Relaxed surfaces of YZrFe6B4 (Pmmm)

Miller indices refer to the conventional cell with roughly a = 3.1 Å, b = 5.0 Å, c = 8.6 Å. A slab's termination, or an adsorbate's site, needn't be the most stable one. Unless it was free, the lattice is the bulk crystal's, which may come from another functional.

A (001) slab (8 B, 12 Fe, 2 Y and 2 Zr atoms, net moment 17.6 μB), relaxed in RPBE with the first 12 atoms held:
24
Lattice="5.0125 0 0 0 6.1804 0 0 0 22.4926" pbc="T T F"
B 2.919 0 6.82
B 2.093 3.09 6.82
Fe 1.286 1.245 7.165
Fe 3.726 1.845 7.165
Fe 3.726 4.335 7.165
Fe 1.286 4.936 7.165
B 4.605 0 7.379
B 0.407 3.09 7.379
Zr 2.506 0 9.265
Fe 0 1.545 9.265
Zr 2.506 3.09 9.265
Fe 0 4.635 9.265
B 0.001 0 10.692
B 5.012 3.09 10.692
Fe 1.259 1.549 11.362
Fe 3.753 1.541 11.362
Fe 1.259 4.632 11.362
Fe 3.753 4.639 11.362
B 2.503 0 12.141
B 2.509 3.09 12.141
Fe 2.506 1.545 13.5
Fe 2.506 4.635 13.5
Y 5.011 0 13.551
Y 0.001 3.09 13.551

A (001) slab (8 B, 12 Fe, 2 Y and 2 Zr atoms, net moment 17.4 μB), relaxed in RPBE with the first 12 atoms held:
24
Lattice="5.0125 0 0 0 6.1804 0 0 0 22.4926" pbc="T T F"
Y 5.01 0 6.431
Y 0.002 3.09 6.431
Fe 2.506 1.545 6.47
Fe 2.506 4.635 6.47
B 2.506 0 7.826
B 2.507 3.09 7.826
Fe 1.273 1.545 8.619
Fe 3.74 1.545 8.619
Fe 1.273 4.635 8.619
Fe 3.74 4.635 8.619
B 0 0 9.297
B 0 3.09 9.297
Zr 2.588 0 10.538
Zr 2.425 3.09 10.538
Fe 0 1.545 10.8
Fe 0 4.635 10.8
B 4.601 0 12.561
B 0.411 3.09 12.561
Fe 1.298 1.232 12.781
Fe 3.714 1.858 12.781
Fe 3.714 4.322 12.781
Fe 1.298 4.948 12.781
B 2.916 0 13.085
B 2.096 3.09 13.085

A (001) slab with O added as an adsorbate (16 B, 24 Fe, 1 O, 4 Y and 4 Zr atoms, net moment 35.2 μB), relaxed in RPBE with the first 24 atoms held:
49
Lattice="5.0125 6.1804 0 -5.0125 6.1804 0 0 0 22.4926" pbc="T T F"
B 2.093 3.09 6.82
B -2.093 6.18 6.82
B 2.919 6.18 6.82
B 2.093 9.271 6.82
Fe -1.286 1.845 7.165
Fe -1.286 4.335 7.165
Fe -3.726 4.936 7.165
Fe 1.286 4.936 7.165
Fe -3.726 7.425 7.165
Fe 1.286 7.425 7.165
Fe -1.286 8.026 7.165
Fe -1.286 10.516 7.165
B 0.407 3.09 7.379
B -0.407 6.18 7.379
B 4.605 6.18 7.379
B 0.407 9.271 7.379
Fe 0 1.545 9.265
Zr -2.506 3.09 9.265
Zr 2.506 3.09 9.265
Fe 0 4.635 9.265
Zr -2.506 6.18 9.265
Zr 2.506 6.18 9.265
Fe 0 7.726 9.265
Fe 0 10.816 9.265
B -0.022 3.092 10.687
B -5.011 6.181 10.688
B 0.025 6.183 10.682
B 0.004 9.268 10.683
Fe -1.251 7.713 11.349
Fe 3.741 7.714 11.346
Fe 1.23 1.56 11.389
Fe -3.757 4.633 11.364
Fe -1.262 4.638 11.363
Fe 1.254 4.611 11.367
Fe 3.752 4.658 11.363
Fe 1.279 7.738 11.399
B -2.512 6.202 12.086
B -2.483 9.25 12.084
B -2.5 3.096 12.19
B 2.495 6.175 12.188
Fe 2.488 4.539 13.48
Fe -2.526 4.733 13.481
Y 0.02 6.186 13.519
Fe -2.515 7.728 13.486
Y 0.018 9.268 13.523
Fe 2.469 7.726 13.575
Y -0.083 3.096 13.702
Y 4.936 6.177 13.696
O -1.118 1.544 14.789

A (001) slab (16 B, 24 Fe, 4 Y and 4 Zr atoms, net moment 34.9 μB), relaxed in RPBE with the first 24 atoms held:
48
Lattice="5.0125 6.1804 0 -5.0125 6.1804 0 0 0 22.4926" pbc="T T F"
B 2.093 3.09 6.82
B -2.093 6.18 6.82
B 2.919 6.18 6.82
B 2.093 9.271 6.82
Fe -1.286 1.845 7.165
Fe -1.286 4.335 7.165
Fe -3.726 4.936 7.165
Fe 1.286 4.936 7.165
Fe -3.726 7.425 7.165
Fe 1.286 7.425 7.165
Fe -1.286 8.026 7.165
Fe -1.286 10.516 7.165
B 0.407 3.09 7.379
B -0.407 6.18 7.379
B 4.605 6.18 7.379
B 0.407 9.271 7.379
Fe 0 1.545 9.265
Zr -2.506 3.09 9.265
Zr 2.506 3.09 9.265
Fe 0 4.635 9.265
Zr -2.506 6.18 9.265
Zr 2.506 6.18 9.265
Fe 0 7.726 9.265
Fe 0 10.816 9.265
B -0.017 3.091 10.693
B -5.002 6.18 10.694
B 0.013 6.181 10.693
B -0.013 9.27 10.693
Fe 1.257 1.561 11.361
Fe 1.259 4.619 11.361
Fe 3.751 4.647 11.36
Fe -1.262 4.652 11.36
Fe -1.261 7.711 11.36
Fe 1.26 7.74 11.36
Fe 3.751 7.711 11.36
Fe 1.259 10.801 11.361
B -2.493 3.091 12.138
B -2.52 6.181 12.137
B 2.493 6.18 12.137
B -2.494 9.27 12.14
Fe -2.51 4.637 13.498
Fe 2.503 4.635 13.499
Y 0.001 6.18 13.548
Fe -2.511 7.724 13.499
Fe 2.504 7.725 13.498
Y -0.007 3.09 13.552
Y 5.012 6.179 13.551
Y -0.006 9.269 13.55

A (111) slab (20 B, 30 Fe, 5 Y and 5 Zr atoms, net moment 52.8 μB), relaxed in r2SCAN:
60
Lattice="5.8513 0 0 1.7948 8.8383 0 0 0 28.1641" pbc="T T F"
Fe 5.627 5.024 7.906
B 3.834 4.121 8.192
B 5.482 0.017 8.319
Y 3.626 7.289 8.43
Zr 5.817 2.436 8.732
Fe 1.975 4.793 9.027
Fe 6.639 7.117 9.034
Fe 3.826 0.477 9.263
Fe 2.894 2.64 9.269
B 1.888 0.899 9.51
B 6.042 5.371 9.89
Fe 4.233 4.553 10.092
Fe 0.193 0.143 10.295
B 6.043 8.121 10.813
B 2.58 3.777 11.017
Fe 1.474 1.997 11.293
Fe 4.149 8.644 11.336
Fe 6.187 4.075 11.487
Y 2.22 6.408 11.502
Fe 5.104 6.367 11.489
Zr 4.412 1.926 11.604
B 4.025 4.48 12.168
B 0.499 0.285 12.401
Fe 6.108 8.193 12.896
Fe 2.3 3.637 13.007
B 6.346 2.7 13.131
B 4.161 7.398 13.117
Fe 4.445 3.311 14.005
Zr 2.495 1.124 14.082
Fe 5.421 1.124 14.082
Fe 3.392 5.543 14.082
Y 6.318 5.543 14.082
Fe 2.34 7.775 14.159
B 2.623 3.689 15.047
B 6.29 8.386 15.033
Fe 4.484 7.45 15.157
Fe 0.677 2.894 15.268
B 4.491 1.963 15.763
B 2.759 6.607 15.996
Zr 0.578 0.322 16.56
Fe 1.681 4.72 16.675
Y 4.565 4.678 16.662
Fe 6.45 7.012 16.677
Fe 2.636 2.443 16.829
Fe 3.516 0.251 16.871
B 4.204 7.309 17.148
B 0.742 2.965 17.351
Fe 4.797 2.106 17.869
Fe 2.552 6.533 18.072
B 6.595 5.715 18.274
B 3.102 1.349 18.654
Fe 1.164 1.771 18.902
Fe 3.891 8.446 18.895
Fe 5.997 3.969 19.13
Fe 4.81 6.293 19.137
Zr 6.82 8.65 19.432
Y 3.159 3.797 19.734
B 5.36 2.231 19.845
B 2.951 6.965 19.972
Fe 7.01 6.063 20.258

A (111) slab (20 B, 30 Fe, 5 Y and 5 Zr atoms, net moment 50 μB), relaxed in r2SCAN with the first 24 atoms held:
60
Lattice="5.8513 0 0 1.7948 8.8383 0 0 0 27.7437" pbc="T T F"
Fe 1.364 1.948 11.513
Zr 4.29 1.948 11.513
Fe 6.193 4.115 11.493
Y 2.262 6.367 11.513
Fe 5.187 6.367 11.513
Fe 4.182 8.618 11.532
B 0.467 0.251 12.385
B 4.29 4.577 12.356
Fe 2.387 3.7 12.789
Fe 6.193 8.21 12.806
B 6.318 2.821 13.209
B 4.29 7.333 13.239
Zr 2.495 1.124 14.082
Fe 5.421 1.124 14.082
Fe 4.398 3.292 14.062
Fe 3.392 5.543 14.082
Y 6.318 5.543 14.082
Fe 2.387 7.795 14.102
B 2.495 3.754 14.925
B 6.318 8.265 14.955
Fe 0.592 2.876 15.358
Fe 4.398 7.386 15.375
B 4.523 1.997 15.779
B 2.495 6.509 15.808
Fe 1.936 1.047 7.776
Fe 5.914 5.191 7.752
B 0.108 0.15 8.221
B 4.036 4.427 8.203
Y 3.992 7.173 8.745
Fe 3.147 2.756 8.927
Zr 6.079 2.762 8.926
Fe 2.117 4.914 8.943
Fe 4.112 0.584 8.975
Fe 6.912 7.188 8.958
B 2.216 1.054 9.835
B 6.043 5.399 9.796
Fe 0.319 0.177 10.269
Fe 4.168 4.525 10.26
B 2.256 3.622 10.649
B 6.046 8.148 10.677
Zr 0.667 0.244 16.549
Y 4.513 4.751 16.631
Fe 1.643 4.747 16.74
Fe 6.455 6.982 16.734
Fe 3.627 0.318 16.836
Fe 2.656 2.454 16.803
B 0.817 3.017 17.414
B 4.562 7.405 17.431
Fe 4.882 2.159 17.727
Fe 2.719 6.658 17.886
B 6.843 5.774 18.527
B 3.383 1.436 19.028
Fe 1.145 1.79 19.01
Fe 3.999 8.584 18.951
Fe 5.91 3.952 19.069
Fe 4.973 6.277 19.059
Zr 6.903 8.336 19.282
B 4.917 2.094 19.649
Y 2.971 4.14 19.616
B 3.263 6.973 19.745

A (102) slab (20 B, 30 Fe, 5 Y and 5 Zr atoms, net moment 50.3 μB), relaxed in r2SCAN with the first 24 atoms held:
60
Lattice="4.8719 0 0 0 10.6228 0 0 0 27.7369" pbc="T T F"
Fe 1.229 1.999 11.473
Fe 3.643 1.999 11.473
Y 0 4.691 11.501
Fe 1.229 7.383 11.529
Fe 3.643 7.383 11.529
Zr 2.436 10.002 11.501
B 0 0.449 12.325
B 2.436 5.837 12.384
Fe 2.436 3.702 12.785
Fe 0 9.014 12.785
B 2.436 1.567 13.186
B 0 6.956 13.246
Fe 1.229 0.022 14.041
Fe 3.643 0.022 14.041
Y 0 2.714 14.069
Fe 1.229 5.406 14.097
Fe 3.643 5.406 14.097
Zr 2.436 8.025 14.069
B 0 9.094 14.892
B 2.436 3.86 14.952
Fe 2.436 1.725 15.353
Fe 0 7.036 15.353
B 0 4.979 15.813
B 2.436 10.213 15.754
Fe 0 2.412 7.533
Fe 2.436 7.54 7.8
B 2.436 5.415 8.223
B 0 0.559 8.401
Y 0 6.617 8.757
Zr 2.436 1.365 8.912
Fe 1.227 3.868 8.948
Fe 3.645 3.868 8.948
Fe 1.222 9.377 8.911
Fe 3.65 9.377 8.911
B 0 2.148 9.608
B 2.436 7.817 9.837
Fe 2.436 5.685 10.247
Fe 0 0.244 10.341
B 0 8.846 10.639
B 2.436 3.533 10.662
Zr 2.436 6.041 16.546
Y 0 0.702 16.592
Fe 1.245 8.711 16.74
Fe 3.627 8.711 16.74
Fe 1.213 3.454 16.807
Fe 3.659 3.454 16.807
B 2.436 1.914 17.401
B 0 7.26 17.395
Fe 0 5.289 17.731
Fe 2.436 10.538 17.908
B 2.436 8.582 18.538
Fe 1.178 1.93 18.989
Fe 3.693 1.93 18.989
Fe 1.21 6.977 19.011
Fe 3.662 6.977 19.011
B 0 3.654 19.139
Zr 2.436 4.458 19.346
Y 0 9.732 19.575
B 2.436 0.612 19.738
B 0 5.321 19.684

A (121) slab (24 B, 36 Fe, 6 Y and 6 Zr atoms, net moment 63.3 μB), relaxed in r2SCAN with the first 27 atoms held:
72
Lattice="8.1083 0 0 2.5905 8.6386 0 0 0 26.3564" pbc="T T F"
Fe 1.632 3.003 11.118
Y 2.927 7.322 11.118
B 4.391 0.093 11.444
Fe 2.37 0.776 11.611
Fe 6.412 0.78 11.594
B 8.445 1.468 11.762
Zr 4.391 2.783 12.067
Fe 5.686 7.102 12.067
B 8.445 4.098 12.371
Fe 2.37 4.786 12.539
Fe 6.412 4.79 12.522
B 4.391 5.473 12.689
Fe 7.15 2.564 13.015
Y 8.445 6.883 13.015
B 4.391 8.293 13.341
Fe 3.821 0.341 13.491
Fe 7.888 0.337 13.508
B 5.855 1.03 13.66
Zr 1.8 2.344 13.964
Fe 3.096 6.664 13.964
B 5.855 3.659 14.268
Fe 7.888 4.348 14.436
Fe 3.821 4.351 14.419
B 1.8 5.035 14.586
Fe 4.559 2.125 14.912
Y 5.855 6.444 14.912
B 9.909 7.854 15.238
Fe 3.565 1.839 7.666
Fe 7.276 1.822 7.999
B 1.635 1.235 8.064
B 5.474 2.838 8.216
Fe 2.442 7.962 8.368
Zr 1.502 3.697 8.453
B 5.43 4.558 8.636
Fe 3.432 5.636 8.748
Fe 7.344 5.438 8.875
B 9.476 6.243 8.864
Y 5.525 7.728 8.974
Fe 3.961 3.398 9.353
B 6.843 0.555 9.558
Fe 4.886 1.197 9.622
B 2.641 1.718 9.6
Fe 0.665 1.188 9.766
Fe 8.285 7.546 9.996
Zr 6.963 3.21 10.286
B 2.87 4.617 10.561
Fe 8.911 5.234 10.646
Fe 4.992 5.259 10.605
B 6.955 6.022 10.815
Fe 3.835 8.539 15.379
Fe 7.832 8.537 15.465
B 3.217 0.776 15.615
Zr 7.256 1.896 15.757
Fe 8.604 6.244 15.938
B 3.229 3.069 16.13
Fe 5.26 3.89 16.316
Fe 1.22 3.936 16.397
B 7.321 4.583 16.399
Y 3.282 6.008 16.916
Fe 1.849 1.685 17.044
Fe 5.419 8.135 17.196
Fe 9.407 8.138 17.245
B 7.388 7.464 17.334
B 3.35 8.613 17.435
Zr 4.74 1.478 17.737
Fe 6.113 5.732 17.681
Fe 6.933 3.49 18.073
Fe 2.924 3.474 18.179
B 8.992 3.056 18.332
B 4.954 4.049 18.357
Fe 7.866 1.344 18.489
Y 8.616 5.647 18.826

A (102) slab (20 B, 30 Fe, 5 Y and 5 Zr atoms, net moment 52.4 μB), relaxed in r2SCAN with the first 18 atoms held:
60
Lattice="4.8719 0 0 0 10.6228 0 0 0 28.1379" pbc="T T F"
B 0 0.449 12.325
B 2.436 5.837 12.384
Fe 2.436 3.702 12.785
Fe 0 9.014 12.785
B 2.436 1.567 13.186
B 0 6.956 13.246
Fe 1.229 0.022 14.041
Fe 3.643 0.022 14.041
Y 0 2.714 14.069
Fe 1.229 5.406 14.097
Fe 3.643 5.406 14.097
Zr 2.436 8.025 14.069
B 0 9.094 14.892
B 2.436 3.86 14.952
Fe 2.436 1.725 15.353
Fe 0 7.036 15.353
B 0 4.979 15.813
B 2.436 10.213 15.754
Fe 0 1.814 7.835
Y 0 6.464 8.309
B 0 10.443 8.259
B 2.436 5.541 8.452
Zr 2.436 1.173 8.899
Fe 1.242 3.827 8.893
Fe 3.63 3.827 8.893
B 2.436 7.209 9.239
Fe 1.243 9.017 9.211
Fe 3.629 9.017 9.211
B 0 2.364 9.798
Fe 0 0.351 10.184
Fe 2.436 5.45 10.388
B 2.436 3.388 10.62
B 0 9.035 10.817
Fe 1.244 7.412 11.279
Fe 3.628 7.412 11.279
Fe 1.226 1.958 11.489
Fe 3.645 1.958 11.489
Y 0 4.674 11.474
Zr 2.436 10.093 11.6
Y 0 0.689 16.58
Zr 2.436 6.109 16.633
Fe 1.228 8.718 16.594
Fe 3.643 8.718 16.594
Fe 1.218 3.428 16.847
Fe 3.654 3.428 16.847
B 2.436 1.822 17.406
B 0 7.315 17.486
Fe 0 5.302 17.757
Fe 2.436 10.402 17.928
B 2.436 8.331 18.288
Fe 1.213 1.767 19.028
Fe 3.659 1.767 19.028
B 0 3.521 19.011
Fe 1.211 6.845 19.225
Fe 3.661 6.845 19.225
Zr 2.436 4.342 19.344
Y 0 9.579 19.384
B 0 5.143 19.705
B 2.436 0.275 19.875
Fe 2.436 8.801 20.278

A (101) slab (16 B, 24 Fe, 4 Y and 4 Zr atoms, net moment 41.8 μB), relaxed in r2SCAN with the first 18 atoms held:
48
Lattice="4.8719 0 0 0 9.0187 0 0 0 27.1093" pbc="T T F"
B 0 4.022 11.644
Fe 1.229 0.26 11.932
Fe 3.643 0.26 11.932
B 2.436 5.34 12.151
Fe 0 2.18 12.671
Y 0 6.69 12.671
B 2.436 8.04 13.191
Fe 1.229 4.101 13.411
Fe 3.643 4.101 13.411
B 0 0.339 13.699
Zr 2.436 1.598 14.183
Fe 2.436 6.107 14.183
B 0 2.857 14.668
Fe 1.229 8.114 14.956
Fe 3.643 8.114 14.956
B 2.436 4.175 15.176
Fe 0 1.016 15.696
Y 0 5.525 15.696
B 0 3.127 8.002
Zr 2.436 4.075 8.229
Fe 2.436 8.42 8.218
B 0 4.667 8.736
Fe 1.228 1.462 8.798
Fe 3.644 1.462 8.798
B 2.436 6.488 9.196
Y 0 7.737 9.405
Fe 0 3.13 9.96
B 2.436 0.194 10.135
Fe 1.229 5.236 10.365
Fe 3.643 5.236 10.365
B 0 1.284 10.639
Fe 2.436 7.293 11.121
Zr 2.436 2.736 11.187
B 2.436 6.938 16.163
Fe 1.229 2.928 16.693
Fe 3.643 2.928 16.693
Fe 2.436 5.066 16.946
B 0 8.412 16.889
Zr 2.436 0.315 17.239
B 0 1.311 17.583
Fe 1.223 7.016 17.962
Fe 3.649 7.016 17.962
B 2.436 3.787 18.561
B 2.436 5.547 18.834
Fe 1.201 2.121 19.046
Fe 3.671 2.121 19.046
Fe 0 8.875 18.998
Y 0 4.782 19.289

A (100) slab (16 B, 24 Fe, 4 Y and 4 Zr atoms, net moment 39.9 μB), relaxed in r2SCAN with the first 24 atoms held:
48
Lattice="4.8719 0 0 0 8.4163 0 0 0 26.6425" pbc="T T F"
Fe 2.436 0 10.891
Fe 1.229 2.15 10.891
Fe 3.643 2.15 10.891
Fe 0 4.208 10.891
Fe 1.229 6.266 10.891
Fe 3.643 6.266 10.891
Y 0 0 12.511
B 2.436 1.447 12.511
B 0 2.859 12.511
Zr 2.436 4.208 12.511
B 0 5.558 12.511
B 2.436 6.97 12.511
Fe 2.436 0 14.131
Fe 1.229 2.15 14.131
Fe 3.643 2.15 14.131
Fe 0 4.208 14.131
Fe 1.229 6.266 14.131
Fe 3.643 6.266 14.131
Y 0 0 15.752
B 2.436 1.447 15.752
B 0 2.859 15.752
Zr 2.436 4.208 15.752
B 0 5.558 15.752
B 2.436 6.97 15.752
Fe 0 4.208 7.681
Fe 2.436 0 7.779
Fe 1.222 2.139 7.758
Fe 3.65 2.139 7.758
Fe 1.222 6.277 7.758
Fe 3.65 6.277 7.758
Zr 2.436 4.208 9.241
Y 0 0 9.259
B 2.436 1.446 9.326
B 0 2.867 9.318
B 0 5.549 9.318
B 2.436 6.97 9.326
Fe 2.436 0 17.048
Fe 0 4.208 17.094
Fe 1.239 2.134 17.577
Fe 3.633 2.134 17.577
Fe 1.239 6.282 17.577
Fe 3.633 6.282 17.577
B 2.436 0.876 18.791
B 2.436 7.54 18.791
B 0 3.345 18.864
Zr 2.436 4.208 18.944
B 0 5.071 18.864
Y 0 0 19.253
